Relaxed structures: Im-3m Na(110) on Fd-3m Ge(110)

2 cells of Na(110) on 1 of Ge(110), with [001] along [1-10]; the film is strained by −4.4% and −4.4% in the plane and +3.4% along its normal. The learned potential PET-MAD placed the film on the substrate, for up to three pairs of terminations. DFT then relaxed up to 6 Å on each side of the interface, with the rest of the substrate held and the rest of the film rigid, and the same atoms of each slab alone.

The interface (Ge22H2Na8), relaxed in r2SCAN+rVV10:
32
Lattice="4.0008 0 0 0 5.658 0 0 0 46.08" pbc="T T F"
H 0.011 1.942 6.765
H 2.002 5.136 6.761
Ge 0.004 2.852 8.007
Ge 2.004 4.229 8.007
Ge 2.004 0.001 9.978
Ge 0.004 1.418 9.978
Ge 0.002 2.829 11.981
Ge 2.003 4.246 11.98
Ge 2 0 13.981
Ge 0 1.415 13.981
Ge 0 2.829 15.981
Ge 2 4.244 15.981
Ge 2 0 17.982
Ge 0 1.415 17.982
Ge 0 2.829 19.982
Ge 2 4.244 19.982
Ge 2 0 21.983
Ge 0 1.415 21.983
Ge 0 2.832 23.978
Ge 2 4.243 23.998
Ge 4 1.413 25.983
Ge 2 5.652 26.007
Ge 0 2.847 27.965
Ge 2 4.313 28.1
Na 2 1.323 29.465
Na 0 4.341 30.437
Na 0.009 1.513 33.095
Na 2.008 4.343 33.497
Na 2.009 1.461 36.389
Na 0.009 4.29 36.389
Na 0.012 1.466 39.364
Na 2.012 4.295 39.364

The strained slab of Im-3m Na(110) alone (Na8), relaxed in r2SCAN+rVV10:
8
Lattice="4.0008 0 0 0 5.658 0 0 0 22.4" pbc="T T F"
Na 2.011 1.457 6.627
Na 0.011 4.286 6.627
Na 0.009 1.455 9.68
Na 2.009 4.284 9.68
Na 2.01 1.448 12.701
Na 0.009 4.277 12.701
Na 0.013 1.452 15.677
Na 2.013 4.281 15.677
